Relaxed structures: P63/mmc Sr(0001) on P63/mmc SrAgP(0001)

2 cells of Sr(0001) on 2 of SrAgP(0001), with [11-20] along [2-1-10]; the film is strained by +2.8% and +2.8% in the plane and −1.1% along its normal. The learned potential PET-MAD placed the film on the substrate, for up to three pairs of terminations. DFT then relaxed up to 6 Å on each side of the interface, with the rest of the substrate held and the rest of the film rigid, and the same atoms of each slab alone.

The interface (12 Ag, 12 P and 20 Sr atoms), relaxed in r2SCAN+rVV10:
44
Lattice="-2.197 3.8053 0 -6.591 -3.8053 0 0 0 50.4" pbc="T T F"
Ag -4.009 2.758 6.504
P -2.261 1.231 7.123
Sr -2.298 3.746 8.812
Sr -4.298 0.056 8.907
Ag -4.408 -2.545 10.834
P -6.574 -1.258 10.872
Ag -2.17 1.282 10.917
P -2.208 -1.274 10.97
Sr -4.394 0 12.957
Sr 0 0 12.957
P -4.394 -2.537 15.02
Ag -6.591 -1.268 15.02
Ag -2.197 -1.268 15.02
P -2.197 1.268 15.02
Sr -4.394 0 17.083
Sr 0 0 17.083
Ag -4.394 -2.537 19.146
P -6.591 -1.268 19.146
P -2.197 -1.268 19.146
Ag -2.197 1.268 19.146
Sr -4.394 0 21.209
Sr 0 0 21.209
P -4.394 -2.537 23.272
Ag -6.591 -1.268 23.272
Ag -2.197 -1.268 23.272
P -2.197 1.268 23.272
Sr -4.394 0 25.334
Sr 0 0 25.334
Ag -4.395 -2.536 27.393
P -6.593 -1.268 27.358
P -2.199 -1.268 27.441
Ag -2.221 1.256 27.439
Sr -6.58 -3.796 29.417
Sr -4.49 -0.053 29.493
P -4.412 -2.543 31.457
Ag -6.913 -1.45 31.477
Sr -4.518 -0.066 33.333
Sr -0.013 -0.002 33.508
Sr -4.462 -2.56 37.014
Sr -2.279 1.237 37.025
Sr -4.529 -0.062 40.558
Sr -0.135 -0.062 40.558
Sr -4.544 -2.597 43.971
Sr -2.347 1.208 43.971

The slab of P63/mmc SrAgP(0001) alone (12 Ag, 12 P and 12 Sr atoms), relaxed in r2SCAN+rVV10:
36
Lattice="-2.197 3.8053 0 -6.591 -3.8053 0 0 0 38.4" pbc="T T F"
Ag -4.009 2.758 6.559
P -2.261 1.231 7.177
Sr -2.298 3.746 8.867
Sr -4.298 0.056 8.961
Ag -4.408 -2.545 10.888
P -6.574 -1.258 10.926
P -2.208 -1.274 11.025
Ag -2.17 1.282 10.971
Sr -4.394 0 13.012
Sr 0 0 13.012
P -4.394 -2.537 15.075
Ag -6.591 -1.268 15.075
Ag -2.197 -1.268 15.075
P -2.197 1.268 15.075
Sr -4.394 0 17.137
Sr 0 0 17.137
Ag -4.394 -2.537 19.2
P -6.591 -1.268 19.2
P -2.197 -1.268 19.2
Ag -2.197 1.268 19.2
Sr -4.394 0 21.263
Sr 0 0 21.263
P -4.394 -2.537 23.326
Ag -6.591 -1.268 23.326
Ag -2.197 -1.268 23.326
P -2.197 1.268 23.326
Sr -4.394 0 25.389
Sr 0 0 25.389
P -6.599 -1.273 27.366
Ag -4.372 -2.524 27.48
P -2.168 -1.251 27.523
Ag -2.211 1.261 27.506
Sr -6.481 -3.74 29.477
Sr -4.497 -0.059 29.539
P -4.475 -2.584 31.227
Ag -6.207 -1.047 31.822

The strained slab of P63/mmc Sr(0001) alone (8 Sr atoms), relaxed in r2SCAN+rVV10:
8
Lattice="-2.197 3.8053 0 -6.591 -3.8053 0 0 0 24" pbc="T T F"
Sr -0.083 -0.024 6.849
Sr -4.474 -0.023 6.864
Sr -4.483 -2.575 10.261
Sr -2.289 1.231 10.262
Sr -4.496 -0.011 13.738
Sr -0.102 -0.011 13.738
Sr -4.511 -2.546 17.151
Sr -2.314 1.259 17.151
